Relaxed structures: Fm-3m Cu(100) on P63/mmc Hf(10-10)

10 cells of Cu(100) on 4 of Hf(10-10), with [011] along [0001]; the film is strained by +0.9% and −0.5% in the plane and −0.2% along its normal. The learned potential PET-MAD placed the film on the substrate, for up to three pairs of terminations. DFT then relaxed up to 6 Å on each side of the interface, with the rest of the substrate held and the rest of the film rigid, and the same atoms of each slab alone.

The interface (Cu70Hf40), relaxed in r2SCAN+rVV10:
110
Lattice="0 5.022 0 -12.7309 0 0 0 0 38.4" pbc="T T F"
Hf -9.566 3.772 7.136
Hf -6.383 3.772 7.136
Hf -3.2 3.772 7.136
Hf -0.017 3.772 7.136
Hf -11.155 1.257 8.027
Hf -7.972 1.257 8.027
Hf -4.789 1.257 8.027
Hf -1.607 1.257 8.027
Hf -11.149 3.771 9.806
Hf -7.966 3.771 9.806
Hf -4.784 3.771 9.806
Hf -1.601 3.771 9.806
Hf -9.556 1.257 10.751
Hf -6.374 1.257 10.751
Hf -3.191 1.257 10.751
Hf -0.008 1.257 10.751
Hf -9.548 3.767 12.577
Hf -6.365 3.767 12.577
Hf -3.183 3.767 12.577
Hf 0 3.767 12.577
Hf -11.139 1.256 13.496
Hf -7.957 1.256 13.496
Hf -4.774 1.256 13.496
Hf -1.591 1.256 13.496
Hf -11.154 3.766 15.384
Hf -7.964 3.766 15.355
Hf -4.765 3.766 15.355
Hf -1.576 3.766 15.385
Hf -9.538 1.255 16.188
Hf -6.365 1.255 16.16
Hf -3.194 1.255 16.19
Hf 0 1.255 16.258
Hf -6.36 3.764 18.126
Hf -9.58 3.764 18.186
Hf -3.141 3.764 18.191
Hf -12.727 3.764 18.292
Hf -10.979 1.253 18.819
Hf -7.901 1.253 18.773
Hf -4.827 1.253 18.773
Hf -1.744 1.252 18.818
Cu -6.368 2.534 20.729
Cu -6.368 4.995 20.729
Cu -9.026 2.547 20.776
Cu -3.715 2.547 20.778
Cu -9.027 4.984 20.776
Cu -3.714 4.982 20.778
Cu -11.533 2.581 20.912
Cu -1.211 2.583 20.913
Cu -11.534 4.951 20.914
Cu -1.211 4.951 20.916
Cu -7.644 1.254 22.521
Cu -5.097 1.254 22.523
Cu -7.649 3.765 22.545
Cu -5.091 3.765 22.547
Cu -10.184 1.254 22.595
Cu -2.557 1.255 22.597
Cu -0.005 1.255 22.647
Cu -10.183 3.765 22.661
Cu -2.559 3.765 22.664
Cu -0.005 3.765 22.754
Cu -6.371 0 24.33
Cu -6.371 2.508 24.33
Cu -11.442 0.014 24.398
Cu -8.891 0.005 24.357
Cu -3.85 0.005 24.358
Cu -1.298 0.014 24.399
Cu -11.442 2.495 24.398
Cu -8.891 2.503 24.357
Cu -3.85 2.503 24.358
Cu -1.298 2.495 24.399
Cu -10.19 1.254 26.136
Cu -7.643 1.254 26.136
Cu -5.097 1.254 26.136
Cu -2.551 1.254 26.136
Cu -0.005 1.254 26.136
Cu -10.19 3.765 26.136
Cu -7.643 3.765 26.136
Cu -5.097 3.765 26.136
Cu -2.551 3.765 26.136
Cu -0.005 3.765 26.136
Cu -11.462 2.511 27.885
Cu -8.916 2.511 27.885
Cu -6.37 2.511 27.885
Cu -3.824 2.511 27.885
Cu -1.277 2.511 27.885
Cu -11.462 5.021 27.885
Cu -8.916 5.021 27.885
Cu -6.37 5.021 27.885
Cu -3.824 5.021 27.885
Cu -1.277 5.021 27.885
Cu -10.19 1.253 29.659
Cu -7.644 1.253 29.659
Cu -5.098 1.253 29.659
Cu -2.552 1.253 29.659
Cu -0.006 1.253 29.659
Cu -10.19 3.764 29.659
Cu -7.644 3.764 29.659
Cu -5.098 3.764 29.659
Cu -2.552 3.764 29.659
Cu -0.006 3.764 29.659
Cu -11.463 2.508 31.372
Cu -8.916 2.508 31.372
Cu -6.37 2.508 31.372
Cu -3.824 2.508 31.372
Cu -1.278 2.508 31.372
Cu -11.463 5.019 31.372
Cu -8.916 5.019 31.372
Cu -6.37 5.019 31.372
Cu -3.824 5.019 31.372
Cu -1.278 5.019 31.372

The strained slab of Fm-3m Cu(100) alone (Cu70), relaxed in r2SCAN+rVV10:
70
Lattice="0 5.022 0 -12.7309 0 0 0 0 24" pbc="T T F"
Cu -11.461 2.509 6.747
Cu -8.915 2.509 6.746
Cu -6.369 2.509 6.746
Cu -3.822 2.509 6.747
Cu -1.276 2.509 6.747
Cu -11.463 5.02 6.747
Cu -8.916 5.02 6.746
Cu -6.37 5.02 6.746
Cu -3.824 5.02 6.747
Cu -1.277 5.02 6.747
Cu -10.188 1.254 8.463
Cu -7.642 1.254 8.463
Cu -5.096 1.253 8.463
Cu -2.55 1.253 8.463
Cu -0.004 1.253 8.464
Cu -10.188 3.765 8.463
Cu -7.642 3.764 8.463
Cu -5.096 3.764 8.463
Cu -2.55 3.764 8.463
Cu -0.004 3.764 8.464
Cu -11.461 2.509 10.235
Cu -8.915 2.509 10.235
Cu -6.369 2.509 10.235
Cu -3.823 2.509 10.235
Cu -1.277 2.509 10.235
Cu -11.461 5.02 10.235
Cu -8.915 5.02 10.235
Cu -6.369 5.02 10.235
Cu -3.823 5.02 10.235
Cu -1.277 5.02 10.235
Cu -10.188 1.254 12.001
Cu -7.642 1.254 12.001
Cu -5.096 1.254 12.001
Cu -2.55 1.254 12.001
Cu -0.004 1.254 12.001
Cu -10.188 3.764 12.001
Cu -7.642 3.764 12.001
Cu -5.096 3.764 12.001
Cu -2.55 3.764 12.001
Cu -0.004 3.764 12.001
Cu -11.461 2.51 13.75
Cu -8.915 2.51 13.75
Cu -6.369 2.51 13.75
Cu -3.822 2.51 13.75
Cu -1.276 2.51 13.75
Cu -11.461 5.021 13.75
Cu -8.915 5.021 13.75
Cu -6.369 5.021 13.75
Cu -3.822 5.021 13.75
Cu -1.276 5.021 13.75
Cu -10.189 1.252 15.524
Cu -7.643 1.252 15.524
Cu -5.097 1.252 15.524
Cu -2.551 1.252 15.524
Cu -0.004 1.252 15.524
Cu -10.189 3.763 15.524
Cu -7.643 3.763 15.524
Cu -5.097 3.763 15.524
Cu -2.551 3.763 15.524
Cu -0.004 3.763 15.524
Cu -11.461 2.508 17.237
Cu -8.915 2.508 17.237
Cu -6.369 2.508 17.237
Cu -3.823 2.508 17.237
Cu -1.277 2.508 17.237
Cu -11.461 5.019 17.237
Cu -8.915 5.019 17.237
Cu -6.369 5.019 17.237
Cu -3.823 5.019 17.237
Cu -1.277 5.019 17.237
